Relaxed point defects in GdNaSr2O4 (Cmmm)

Each is one defect in a periodic cell, named by the atoms that it adds and removes. Nearby atoms may have rearranged, and its site needn't be the most stable one. Unless it was free, the lattice is the bulk crystal's, which may come from another functional.

One interstitial O atom (Gd2Na2O9Sr4), relaxed in r2SCAN with the lattice free:
17
Lattice="-3.6484 5.0182 0.0001 0.0001 -10.0365 0 -0.0002 0 7.26" pbc="T T T"
O -1.86 0.061 1.01
Sr -1.806 -7.541 1.752
O -2.087 -4.957 1.752
Sr -1.806 -2.373 1.752
O -1.861 0.061 2.494
Gd -3.463 -4.957 3.649
Na -0.132 -4.957 3.645
O -3.588 -2.637 3.581
O -3.588 2.76 3.581
Sr -1.775 -7.574 5.382
O -1.902 -4.957 5.382
Sr -1.775 -2.34 5.382
O -1.353 0.061 5.382
Gd -3.463 -4.957 7.114
Na -0.131 -4.957 7.119
O -3.588 -2.637 7.182
O -3.588 2.759 7.182
